Relaxed structures from a DFT study of AlClI3 adsorbed on Al/Ni-terminated NiAl(110)

They can include metastable forms and reference structures, such as a clean host or a free molecule. Learned potentials proposed many of the starting structures, and made any amorphous part.

A slab (Al33ClI3Ni32), relaxed in rev-vdW-DF2 with the first 32 atoms held:
69
Lattice="9.9787 0 0 -3.3262 9.408 0 0 0 22.5" pbc="T T F"
Ni 0 0 6
Al 2.495 0 6
Ni 4.989 0 6
Al 7.484 0 6
Al -0.832 2.352 6
Ni 1.663 2.352 6
Al 4.158 2.352 6
Ni 6.652 2.352 6
Ni -1.663 4.704 6
Al 0.832 4.704 6
Ni 3.326 4.704 6
Al 5.821 4.704 6
Al -2.495 7.056 6
Ni 0 7.056 6
Al 2.495 7.056 6
Ni 4.989 7.056 6
Al 0.832 1.176 8.037
Ni 3.326 1.176 8.037
Al 5.821 1.176 8.037
Ni 8.316 1.176 8.037
Ni 0 3.528 8.037
Al 2.495 3.528 8.037
Ni 4.989 3.528 8.037
Al 7.484 3.528 8.037
Al -0.832 5.88 8.037
Ni 1.663 5.88 8.037
Al 4.158 5.88 8.037
Ni 6.653 5.88 8.037
Ni -1.663 8.232 8.037
Al 0.832 8.232 8.037
Ni 3.326 8.232 8.037
Al 5.821 8.232 8.037
Ni 6.627 2.344 10.045
Al 9.139 2.357 10.031
Ni -1.664 4.731 10.046
Al 0.838 4.703 10.014
Ni 3.335 4.678 10.05
Al 2.507 7.048 10.03
Ni 5.017 7.056 10.049
Al 4.161 9.403 10.014
Ni 0.032 0.007 10.085
Ni 4.968 0 10.072
Ni 1.667 2.318 10.087
Al 4.148 2.335 10.076
Al 5.824 4.702 10.065
Al -2.481 7.071 10.076
Ni -0.007 7.075 10.073
Al -0.826 9.404 10.077
Ni 8.301 1.173 11.944
Ni -0.002 3.541 11.944
Ni 4.992 3.537 11.999
Ni 1.683 5.862 11.952
Ni 6.644 5.877 12
Ni 3.35 8.221 11.952
Ni 3.286 1.096 12.117
Al 5.885 1.123 12.115
Al 7.505 3.513 12.096
Al 2.443 3.563 12.106
Al -0.759 5.836 12.116
Al 4.144 5.89 12.12
Al 0.921 8.169 12.15
Ni -1.601 8.294 12.116
Al 5.771 8.269 12.104
Al 0.753 1.23 12.211
Al -0.825 9.401 14.179
I 4.373 2.497 14.32
I 7.435 6.789 14.322
I 0.606 1.324 15.364
Cl 0.506 8.467 15.581

A slab (Al33ClI3Ni32), relaxed in rev-vdW-DF2 with the first 32 atoms held:
69
Lattice="9.9787 0 0 -3.3262 9.408 0 0 0 22.5" pbc="T T F"
Ni 0 0 6
Al 2.495 0 6
Ni 4.989 0 6
Al 7.484 0 6
Al -0.832 2.352 6
Ni 1.663 2.352 6
Al 4.158 2.352 6
Ni 6.652 2.352 6
Ni -1.663 4.704 6
Al 0.832 4.704 6
Ni 3.326 4.704 6
Al 5.821 4.704 6
Al -2.495 7.056 6
Ni 0 7.056 6
Al 2.495 7.056 6
Ni 4.989 7.056 6
Al 0.832 1.176 8.037
Ni 3.326 1.176 8.037
Al 5.821 1.176 8.037
Ni 8.316 1.176 8.037
Ni 0 3.528 8.037
Al 2.495 3.528 8.037
Ni 4.989 3.528 8.037
Al 7.484 3.528 8.037
Al -0.832 5.88 8.037
Ni 1.663 5.88 8.037
Al 4.158 5.88 8.037
Ni 6.653 5.88 8.037
Ni -1.663 8.232 8.037
Al 0.832 8.232 8.037
Ni 3.326 8.232 8.037
Al 5.821 8.232 8.037
Al 2.488 0.013 10.027
Ni 6.66 2.32 10.041
Ni 1.654 2.381 10.044
Al 4.154 2.35 10.013
Al 5.826 4.691 10.031
Al -2.496 7.061 10.015
Al -0.832 2.356 10.068
Ni -1.641 4.713 10.052
Al 0.838 4.722 10.076
Ni 3.321 4.733 10.078
Ni 4.959 7.047 10.094
Ni 0.022 7.059 10.078
Al 2.492 7.058 10.076
Ni 1.674 9.385 10.063
Al 4.151 9.388 10.078
Ni 6.63 9.405 10.055
Ni 4.991 3.503 11.946
Ni 6.664 5.874 11.939
Ni -1.678 8.252 11.947
Ni 3.314 1.195 11.955
Ni 8.306 1.195 12
Ni 0.013 3.518 12.007
Al 0.85 1.173 12.115
Al 5.758 1.208 12.106
Al 2.546 3.494 12.1
Al 7.461 3.537 12.101
Al -0.902 5.94 12.12
Ni 1.7 5.957 12.11
Ni 3.268 8.16 12.12
Al 5.884 8.187 12.115
Al 4.232 5.811 12.208
Al 0.753 8.3 12.153
Al 2.484 7.045 14.179
I 7.762 0.095 14.316
I 0.486 4.64 14.329
I 4.318 5.633 15.369
Cl 1.205 8.056 15.575
